Relaxed structures: Pbcn Mo2C(010) on F-43m BeSe(110)

3 cells of Mo2C(010) on 4 of BeSe(110), with [001] along [001]; the film is strained by +3.0% and −1.0% in the plane and −1.0% along its normal. The learned potential PET-MAD placed the film on the substrate, for up to three pairs of terminations. DFT then relaxed up to 6 Å on each side of the interface, with the rest of the substrate held and the rest of the film rigid, and the same atoms of each slab alone.

The interface (40 Be, 24 C, 48 Mo and 40 Se atoms), relaxed in r2SCAN+rVV10:
152
Lattice="0 5.1555 0 -14.582 0 0 0 0 43.2" pbc="T T F"
Se -14.58 1.208 7.175
Se -10.934 1.208 7.175
Se -7.289 1.208 7.175
Se -3.643 1.208 7.175
Be -12.757 2.209 7.723
Be -9.112 2.209 7.723
Be -5.466 2.209 7.723
Be -1.821 2.209 7.723
Be -14.579 0.011 9.053
Be -10.934 0.011 9.053
Be -7.288 0.011 9.053
Be -3.643 0.011 9.053
Se -12.758 3.871 9.115
Se -9.112 3.871 9.115
Se -5.467 3.871 9.115
Se -1.821 3.871 9.115
Se -10.936 1.28 10.922
Se -7.29 1.28 10.922
Se -3.645 1.28 10.922
Se 0.001 1.28 10.922
Be -12.758 2.573 10.944
Be -9.112 2.573 10.944
Be -5.467 2.573 10.944
Be -1.821 2.573 10.944
Be -10.937 0 12.744
Be -7.291 0 12.744
Be -3.646 0 12.744
Be 0 0 12.744
Se -12.759 3.867 12.744
Se -9.114 3.867 12.744
Se -5.468 3.867 12.744
Se -1.823 3.867 12.744
Se -10.937 1.289 14.566
Se -7.291 1.289 14.566
Se -3.646 1.289 14.566
Se 0 1.289 14.566
Be -12.759 2.578 14.566
Be -9.114 2.578 14.566
Be -5.468 2.578 14.566
Be -1.823 2.578 14.566
Be -10.937 0 16.389
Be -7.291 0 16.389
Be -3.646 0 16.389
Be 0 0 16.389
Se -12.759 3.867 16.389
Se -9.114 3.867 16.389
Se -5.468 3.867 16.389
Se -1.823 3.867 16.389
Se -10.937 1.289 18.212
Se -7.291 1.289 18.212
Se -3.646 1.289 18.212
Se 0 1.289 18.212
Be -12.759 2.578 18.212
Be -9.114 2.578 18.212
Be -5.468 2.578 18.212
Be -1.823 2.578 18.212
Be -14.579 0.007 20.038
Se -12.761 3.909 19.956
Se -9.115 3.873 19.976
Se -1.811 3.884 20.049
Be -10.93 5.15 20.001
Be -7.287 5.15 20.04
Be -3.636 0.026 20.083
Se -5.455 3.875 20.059
Be -9.141 2.501 21.703
Be -12.763 2.59 21.67
Se -10.981 1.294 21.788
Se -14.536 1.311 21.878
Se -7.323 1.28 21.852
Se -3.627 1.356 21.931
Be -5.519 2.572 21.876
Be -1.768 2.631 21.891
Se -9.29 3.896 23.363
Se -12.737 3.746 23.533
Be -11.039 5.149 23.639
Be -13.584 0.592 23.748
Se -5.899 3.781 23.72
Se -1.718 3.916 23.718
Be -7.645 0.152 23.837
Be -3.143 0.411 23.869
C -13.299 0.912 25.427
C -8.168 0.905 25.425
C -3.43 0.924 25.479
Mo -11.913 2.407 25.678
Mo -6.977 2.486 25.712
Mo -14.485 4.421 25.682
Mo -2.16 2.467 25.775
Mo -9.535 4.514 25.798
Mo -4.653 4.482 25.791
Mo -11.854 0.014 26.922
C -13.148 3.459 26.94
Mo -6.983 0.016 27.04
Mo -14.463 1.757 26.981
Mo -9.541 1.75 26.967
Mo -4.713 1.754 27
C -8.225 3.431 26.991
C -3.411 3.458 27.03
Mo -2.149 0.014 27.071
C -10.719 0.873 28.492
Mo -11.975 2.596 28.541
Mo -14.3 4.317 28.548
C -5.839 0.886 28.551
C -0.968 0.89 28.55
Mo -7.115 2.588 28.598
Mo -2.252 2.603 28.61
Mo -9.434 4.323 28.579
Mo -4.562 4.337 28.628
Mo -11.95 0.012 29.978
Mo -7.081 0.013 30.023
Mo -2.208 0.017 30.032
Mo -9.475 1.74 30.001
Mo -14.322 1.756 30.008
Mo -4.611 1.756 30.03
C -10.715 3.452 29.992
C -5.848 3.457 30.025
C -0.97 3.463 30.016
C -13.135 0.882 31.535
C -8.274 0.882 31.535
C -3.413 0.882 31.535
Mo -11.893 2.582 31.538
Mo -7.032 2.582 31.538
Mo -2.172 2.582 31.538
Mo -14.373 4.337 31.539
Mo -9.513 4.337 31.539
Mo -4.652 4.337 31.539
Mo -11.889 0.013 32.991
Mo -7.028 0.013 32.991
Mo -2.168 0.013 32.991
Mo -14.38 1.748 32.989
Mo -9.52 1.748 32.989
Mo -4.659 1.748 32.989
C -13.135 3.459 32.979
C -8.274 3.459 32.979
C -3.413 3.459 32.979
Mo -12.006 2.576 34.548
Mo -7.145 2.576 34.548
Mo -2.285 2.576 34.548
Mo -14.265 4.341 34.548
Mo -9.404 4.341 34.548
Mo -4.544 4.341 34.548
C -10.705 0.879 34.565
C -5.844 0.879 34.565
C -0.984 0.879 34.565
Mo -14.283 1.929 35.739
Mo -9.423 1.929 35.739
Mo -4.562 1.929 35.739
Mo -11.989 4.985 35.737
Mo -7.128 4.985 35.737
Mo -2.268 4.985 35.737
C -10.7 3.459 36.069
C -5.84 3.459 36.069
C -0.979 3.459 36.069

The strained slab of Pbcn Mo2C(010) alone (24 C and 48 Mo atoms), relaxed in r2SCAN+rVV10:
72
Lattice="0 5.1555 0 -14.582 0 0 0 0 24" pbc="T T F"
C -13.126 0.911 6.745
C -8.266 0.911 6.745
C -3.405 0.911 6.745
Mo -11.83 2.442 7.036
Mo -6.969 2.442 7.036
Mo -2.108 2.442 7.035
Mo -14.423 4.535 7.036
Mo -9.562 4.535 7.036
Mo -4.702 4.535 7.036
Mo -11.815 0.014 8.198
Mo -6.954 0.014 8.198
Mo -2.093 0.014 8.198
Mo -14.438 1.808 8.198
Mo -9.577 1.808 8.198
Mo -4.716 1.808 8.198
C -13.126 3.489 8.203
C -8.265 3.489 8.203
C -3.405 3.489 8.203
C -10.696 0.911 9.754
C -5.835 0.911 9.754
C -0.975 0.911 9.754
Mo -11.978 2.628 9.801
Mo -7.117 2.628 9.802
Mo -2.257 2.628 9.801
Mo -14.274 4.348 9.802
Mo -9.413 4.348 9.802
Mo -4.552 4.348 9.802
Mo -11.926 0.046 11.247
Mo -7.065 0.046 11.247
Mo -2.204 0.046 11.247
Mo -14.326 1.775 11.246
Mo -9.466 1.775 11.247
Mo -4.605 1.775 11.246
C -10.696 3.489 11.231
C -5.835 3.489 11.231
C -0.974 3.489 11.231
C -13.127 0.911 12.762
C -8.266 0.911 12.762
C -3.406 0.911 12.762
Mo -11.885 2.611 12.765
Mo -7.025 2.611 12.765
Mo -2.164 2.611 12.765
Mo -14.366 4.366 12.766
Mo -9.505 4.366 12.766
Mo -4.644 4.366 12.766
Mo -11.881 0.041 14.218
Mo -7.021 0.041 14.218
Mo -2.16 0.041 14.218
Mo -14.373 1.777 14.216
Mo -9.512 1.777 14.216
Mo -4.651 1.777 14.216
C -13.127 3.487 14.206
C -8.266 3.487 14.206
C -3.406 3.487 14.206
C -10.697 0.908 15.793
C -5.837 0.908 15.793
C -0.976 0.908 15.793
Mo -11.998 2.604 15.776
Mo -7.138 2.604 15.776
Mo -2.277 2.604 15.776
Mo -14.257 4.369 15.775
Mo -9.396 4.369 15.775
Mo -4.536 4.369 15.775
Mo -14.276 1.957 16.966
Mo -9.415 1.957 16.966
Mo -4.554 1.957 16.966
Mo -11.981 5.013 16.965
Mo -7.121 5.013 16.965
Mo -2.26 5.013 16.965
C -10.693 3.487 17.296
C -5.832 3.487 17.296
C -0.971 3.487 17.296

The interface (40 Be, 24 C, 48 Mo and 40 Se atoms), relaxed in r2SCAN+rVV10:
152
Lattice="0 5.1555 0 -14.582 0 0 0 0 43.2" pbc="T T F"
Se -14.58 1.208 7.2
Se -10.934 1.208 7.2
Se -7.289 1.208 7.2
Se -3.643 1.208 7.2
Be -12.757 2.209 7.748
Be -9.112 2.209 7.748
Be -5.466 2.209 7.748
Be -1.821 2.209 7.748
Be -14.579 0.011 9.078
Be -10.934 0.011 9.078
Be -7.288 0.011 9.078
Be -3.643 0.011 9.078
Se -12.758 3.871 9.14
Se -9.112 3.871 9.14
Se -5.467 3.871 9.14
Se -1.821 3.871 9.14
Se -10.936 1.28 10.947
Se -7.29 1.28 10.947
Se -3.645 1.28 10.947
Se 0.001 1.28 10.947
Be -12.758 2.573 10.969
Be -9.112 2.573 10.969
Be -5.467 2.573 10.969
Be -1.821 2.573 10.969
Be -10.937 0 12.769
Be -7.291 0 12.769
Be -3.646 0 12.769
Be 0 0 12.769
Se -12.759 3.867 12.769
Se -9.114 3.867 12.769
Se -5.468 3.867 12.769
Se -1.823 3.867 12.769
Se -10.937 1.289 14.592
Se -7.291 1.289 14.592
Se -3.646 1.289 14.592
Se 0 1.289 14.592
Be -12.759 2.578 14.592
Be -9.114 2.578 14.592
Be -5.468 2.578 14.592
Be -1.823 2.578 14.592
Be -10.937 0 16.414
Be -7.291 0 16.414
Be -3.646 0 16.414
Be 0 0 16.414
Se -12.759 3.867 16.414
Se -9.114 3.867 16.414
Se -5.468 3.867 16.414
Se -1.823 3.867 16.414
Se -10.937 1.289 18.237
Se -7.291 1.289 18.237
Se -3.646 1.289 18.237
Se 0 1.289 18.237
Be -12.759 2.578 18.237
Be -9.114 2.578 18.237
Be -5.468 2.578 18.237
Be -1.823 2.578 18.237
Se -12.745 3.904 19.99
Se -1.821 3.884 19.99
Be 0 5.147 20.016
Be -10.932 0.001 20.081
Be -7.296 0.005 20.114
Be -3.639 0.007 20.071
Se -9.122 3.854 20.097
Se -5.469 3.867 20.096
Be -12.728 2.571 21.699
Be -1.756 2.557 21.736
Se -14.53 1.321 21.761
Se -3.574 1.295 21.893
Be -5.399 2.549 21.905
Be -9.175 2.555 21.932
Se -11 1.241 21.969
Se -7.289 1.308 21.979
Se -1.515 3.996 23.388
Se -12.838 3.644 23.621
Be -14.414 0.271 23.77
Se -4.992 3.735 23.768
Se -9.21 3.818 23.767
Be -3.249 0.093 23.85
Be -7.774 0.319 23.909
Be -12.062 0.537 23.878
C -2.822 0.641 25.53
C -12.109 0.593 25.604
C -7.464 0.644 25.563
Mo -13.347 2.15 25.643
Mo -11.102 4.013 25.612
Mo -3.811 2.349 25.658
Mo -8.454 2.374 25.768
Mo -6.475 4.023 25.786
Mo -1.751 4.009 25.898
C -0.128 3.128 26.965
Mo -1.392 1.419 27.051
C -9.867 3.209 27.114
C -5.076 3.181 27.109
Mo -13.47 4.83 27.136
Mo -11.105 1.53 27.192
Mo -6.271 1.463 27.206
Mo -8.66 4.931 27.226
Mo -3.865 4.886 27.204
C -0.171 0.587 28.577
Mo -13.535 2.289 28.573
Mo -8.661 2.317 28.622
Mo -3.801 2.293 28.576
Mo -1.34 4.015 28.601
Mo -11.161 4.086 28.587
Mo -6.278 4.064 28.641
C -9.917 0.621 28.669
C -5.039 0.616 28.693
Mo -11.113 1.502 30.13
Mo -1.385 1.458 30.084
C -12.341 3.187 30.12
C -7.472 3.189 30.149
C -2.589 3.166 30.117
Mo -13.539 4.895 30.087
Mo -8.686 4.898 30.133
Mo -3.8 4.872 30.12
Mo -6.229 1.498 30.153
C -12.325 0.607 31.611
C -7.464 0.607 31.611
C -2.604 0.607 31.611
Mo -13.558 2.304 31.607
Mo -8.697 2.304 31.607
Mo -3.836 2.304 31.607
Mo -11.093 4.065 31.609
Mo -6.232 4.065 31.609
Mo -1.371 4.065 31.609
Mo -11.125 1.485 33.134
Mo -6.264 1.485 33.134
Mo -1.403 1.485 33.134
C -9.896 3.183 33.096
C -5.036 3.183 33.096
C -0.175 3.183 33.096
Mo -13.527 4.882 33.13
Mo -8.667 4.882 33.13
Mo -3.806 4.882 33.13
Mo -13.507 2.293 34.542
Mo -8.646 2.293 34.542
Mo -3.785 2.293 34.542
Mo -11.138 4.066 34.55
Mo -6.277 4.066 34.55
Mo -1.416 4.066 34.55
C -9.895 0.605 34.652
C -5.034 0.605 34.652
C -0.174 0.605 34.652
Mo -11.348 1.464 35.919
Mo -6.488 1.464 35.919
Mo -1.627 1.464 35.919
Mo -13.307 4.897 35.92
Mo -8.446 4.897 35.92
Mo -3.585 4.897 35.92
C -12.328 3.18 36.108
C -7.468 3.18 36.108
C -2.607 3.18 36.108

The strained slab of Pbcn Mo2C(010) alone (24 C and 48 Mo atoms), relaxed in r2SCAN+rVV10:
72
Lattice="0 5.1555 0 -14.582 0 0 0 0 24" pbc="T T F"
C -12.341 0.842 6.702
C -7.482 0.84 6.702
C -2.62 0.842 6.702
Mo -13.277 2.566 6.886
Mo -8.415 2.565 6.886
Mo -3.556 2.566 6.886
Mo -11.408 4.272 6.887
Mo -6.546 4.272 6.886
Mo -1.687 4.272 6.887
C -9.911 3.419 8.139
C -5.051 3.419 8.14
C -0.191 3.418 8.139
Mo -11.155 1.728 8.316
Mo -6.294 1.727 8.315
Mo -1.433 1.727 8.315
Mo -13.528 5.109 8.315
Mo -8.667 5.109 8.316
Mo -3.808 5.11 8.315
Mo -13.532 2.535 9.709
Mo -8.672 2.535 9.709
Mo -3.811 2.535 9.71
Mo -11.15 4.302 9.71
Mo -6.29 4.303 9.71
Mo -1.429 4.302 9.71
C -9.911 0.841 9.771
C -5.051 0.841 9.771
C -0.19 0.841 9.771
Mo -11.121 1.721 11.248
Mo -6.26 1.721 11.248
Mo -1.399 1.721 11.248
C -12.341 3.419 11.249
C -7.481 3.419 11.249
C -2.62 3.419 11.249
Mo -13.563 5.116 11.248
Mo -8.702 5.117 11.248
Mo -3.842 5.116 11.248
C -12.342 0.842 12.738
C -7.482 0.842 12.738
C -2.621 0.842 12.738
Mo -13.575 2.538 12.734
Mo -8.714 2.538 12.734
Mo -3.854 2.538 12.734
Mo -11.11 4.3 12.736
Mo -6.249 4.3 12.736
Mo -1.389 4.3 12.736
C -9.914 3.417 14.223
C -5.053 3.417 14.223
C -0.192 3.417 14.223
Mo -11.142 1.719 14.261
Mo -6.281 1.719 14.261
Mo -1.421 1.719 14.261
Mo -13.545 5.116 14.257
Mo -8.684 5.116 14.257
Mo -3.824 5.116 14.257
Mo -13.524 2.527 15.669
Mo -8.663 2.527 15.669
Mo -3.803 2.527 15.669
Mo -11.155 4.301 15.677
Mo -6.294 4.301 15.677
Mo -1.434 4.301 15.677
C -9.912 0.839 15.779
C -5.052 0.839 15.779
C -0.191 0.839 15.779
Mo -11.366 1.698 17.046
Mo -6.505 1.698 17.046
Mo -1.644 1.698 17.046
Mo -13.324 5.132 17.047
Mo -8.463 5.132 17.047
Mo -3.603 5.132 17.047
C -12.346 3.414 17.235
C -7.485 3.414 17.235
C -2.624 3.414 17.235
